Relaxed structures: Fm-3m Pt(100) on Immm V3B4(001)

9 cells of Pt(100) on 8 of V3B4(001), with [01-1] along [110]; the film is strained by +2.4% and +0.5% in the plane and −2.3% along its normal. The learned potential PET-MAD placed the film on the substrate, for up to three pairs of terminations. DFT then relaxed up to 6 Å on each side of the interface, with the rest of the substrate held and the rest of the film rigid, and the same atoms of each slab alone.

The interface (B64Pt54V48), relaxed in r2SCAN+rVV10:
166
Lattice="5.9343 6.0437 0 -5.9343 6.0437 0 0 0 38.4" pbc="T T F"
V 0.001 1.509 7.674
V -2.966 4.531 7.674
V 0.001 4.531 7.674
V 2.968 4.531 7.674
V -2.966 7.553 7.674
V 0.001 7.553 7.674
V 2.968 7.553 7.674
V 0.001 10.575 7.674
B -1.481 3.016 8.193
B 1.486 3.016 8.193
B -4.449 6.038 8.193
B -1.481 6.038 8.193
B 1.486 6.038 8.193
B 4.453 6.038 8.193
B -1.482 9.06 8.193
B 1.486 9.06 8.193
B -2.967 3.021 9.159
B 0 3.021 9.159
B -2.967 6.042 9.159
B 0 6.042 9.159
B 2.967 6.042 9.159
B -2.967 9.064 9.159
B 0 9.064 9.159
B 0 12.086 9.159
V -1.484 1.51 10.059
V 1.483 1.51 10.059
V -4.451 4.532 10.059
V -1.484 4.532 10.059
V 1.483 4.532 10.059
V 4.45 4.532 10.059
V -1.484 7.554 10.059
V 1.483 7.554 10.059
B -0.001 3.02 10.89
B 2.967 3.02 10.89
B -2.968 6.042 10.89
B -0.001 6.042 10.89
B 2.966 6.042 10.89
B 5.934 6.042 10.89
B -0.001 9.064 10.89
B 2.966 9.064 10.89
B -1.484 3.022 11.823
B 1.484 3.022 11.823
B -4.451 6.044 11.823
B -1.484 6.044 11.823
B 1.484 6.044 11.823
B 4.451 6.044 11.823
B -1.484 9.066 11.823
B 1.484 9.066 11.823
V 0 1.511 12.492
V -2.967 4.533 12.492
V 0 4.533 12.492
V 2.967 4.533 12.492
V -2.967 7.555 12.492
V 0 7.555 12.492
V 2.967 7.555 12.492
V 0 10.576 12.492
V -1.484 3.022 14.132
V 1.484 3.022 14.132
V -4.451 6.044 14.132
V -1.484 6.044 14.132
V 1.484 6.044 14.132
V 4.451 6.044 14.132
V -1.484 9.066 14.132
V 1.484 9.066 14.132
B 0.002 1.511 14.794
B -2.968 4.532 14.796
B 0.001 4.534 14.796
B 2.966 4.534 14.796
B -2.97 7.555 14.794
B 0 7.555 14.803
B 2.967 7.555 14.803
B 0.001 10.576 14.796
B -1.479 1.511 15.73
B 1.484 1.511 15.735
B -4.451 4.532 15.726
B -1.484 4.533 15.723
B 1.484 4.534 15.726
B 4.451 4.533 15.723
B -1.488 7.555 15.73
B 1.484 7.555 15.738
V 0.003 3.021 16.574
V 2.964 3.021 16.574
V -5.931 6.045 16.574
V -2.97 6.045 16.574
V -0.002 6.048 16.586
V 2.969 6.048 16.586
V -0.002 9.062 16.586
V 2.969 9.062 16.586
B -1.475 1.511 17.47
B 1.484 1.511 17.473
B -1.483 4.533 17.455
B 1.484 4.538 17.463
B 4.45 4.533 17.455
B -1.492 7.555 17.47
B 1.484 7.555 17.494
B 1.484 10.571 17.463
B -2.969 4.546 18.334
B 0.002 4.519 18.334
B 2.965 4.519 18.334
B -0.002 7.555 18.346
B 2.969 7.555 18.346
B 0.001 10.59 18.334
B -0.005 1.511 18.413
B -2.962 7.555 18.413
V 1.483 3.033 19.039
V -4.45 6.032 19.038
V -1.511 3.04 19.058
V -1.456 6.026 19.058
V 1.484 6.028 19.134
V 4.422 6.026 19.058
V -1.456 9.083 19.059
V 1.483 9.082 19.135
Pt -0.145 1.508 20.708
Pt -2.822 7.552 20.708
Pt -2.451 3.46 21.205
Pt -0.519 5.593 21.202
Pt 3.486 5.593 21.203
Pt 1.484 7.549 21.203
Pt -0.516 9.503 21.205
Pt 1.483 3.779 21.274
Pt -4.451 5.276 21.271
Pt -4.451 7.549 23.005
Pt -0.489 3.484 23.107
Pt -2.479 5.569 23.107
Pt 5.446 5.569 23.107
Pt -0.561 7.548 23.109
Pt 3.528 7.548 23.109
Pt -2.478 9.528 23.107
Pt 1.483 5.628 23.239
Pt 1.483 9.47 23.241
Pt -0.464 1.504 25.041
Pt -2.442 3.516 25.046
Pt 1.483 3.517 25.029
Pt -4.451 5.537 25.029
Pt -0.525 5.536 25.046
Pt 3.492 5.536 25.046
Pt -2.504 7.548 25.041
Pt -0.525 9.56 25.046
Pt 1.483 7.548 25.109
Pt -0.495 3.519 26.938
Pt -2.473 5.534 26.938
Pt 1.483 5.534 26.938
Pt -4.451 7.548 26.938
Pt -0.495 7.548 26.938
Pt 3.461 7.548 26.938
Pt -2.473 9.563 26.938
Pt 1.483 9.563 26.938
Pt -0.495 11.577 26.938
Pt -0.493 1.504 28.852
Pt -2.471 3.518 28.852
Pt 1.485 3.518 28.852
Pt -4.449 5.533 28.852
Pt -0.493 5.533 28.852
Pt 3.463 5.533 28.852
Pt -2.471 7.547 28.852
Pt 1.485 7.547 28.852
Pt -0.493 9.562 28.852
Pt -0.492 3.519 30.72
Pt -2.471 5.533 30.72
Pt 1.486 5.533 30.72
Pt -4.449 7.548 30.72
Pt -0.493 7.548 30.72
Pt 3.464 7.548 30.72
Pt -2.471 9.562 30.72
Pt 1.486 9.562 30.72
Pt -0.493 11.577 30.72

The strained slab of Fm-3m Pt(100) alone (Pt54), relaxed in r2SCAN+rVV10:
54
Lattice="5.9343 6.0437 0 -5.9343 6.0437 0 0 0 23.04" pbc="T T F"
Pt -0.495 1.506 6.797
Pt -2.474 3.521 6.796
Pt 1.483 3.521 6.797
Pt -4.452 5.536 6.797
Pt -0.496 5.536 6.796
Pt 3.461 5.535 6.797
Pt -2.474 7.55 6.797
Pt 1.482 7.551 6.796
Pt -0.496 9.565 6.797
Pt -0.495 3.521 8.675
Pt -2.474 5.536 8.676
Pt 1.483 5.536 8.675
Pt -4.452 7.55 8.676
Pt -0.495 7.55 8.676
Pt 3.461 7.55 8.675
Pt -2.473 9.565 8.676
Pt 1.483 9.565 8.676
Pt -0.495 11.579 8.676
Pt -0.496 1.506 10.579
Pt -2.474 3.52 10.579
Pt 1.482 3.521 10.579
Pt -4.452 5.535 10.579
Pt -0.496 5.535 10.579
Pt 3.46 5.535 10.579
Pt -2.474 7.55 10.579
Pt 1.482 7.55 10.579
Pt -0.496 9.564 10.579
Pt -0.496 3.52 12.476
Pt -2.474 5.535 12.476
Pt 1.482 5.535 12.476
Pt -4.452 7.549 12.476
Pt -0.496 7.549 12.476
Pt 3.46 7.55 12.476
Pt -2.474 9.564 12.476
Pt 1.482 9.564 12.476
Pt -0.496 11.579 12.476
Pt -0.494 1.505 14.39
Pt -2.473 3.519 14.39
Pt 1.484 3.519 14.39
Pt -4.451 5.534 14.39
Pt -0.494 5.534 14.39
Pt 3.462 5.534 14.39
Pt -2.473 7.549 14.39
Pt 1.484 7.549 14.39
Pt -0.494 9.563 14.39
Pt -0.494 3.52 16.258
Pt -2.472 5.535 16.258
Pt 1.484 5.535 16.258
Pt -4.45 7.549 16.258
Pt -0.494 7.549 16.258
Pt 3.462 7.549 16.258
Pt -2.472 9.564 16.258
Pt 1.484 9.564 16.258
Pt -0.494 11.578 16.258
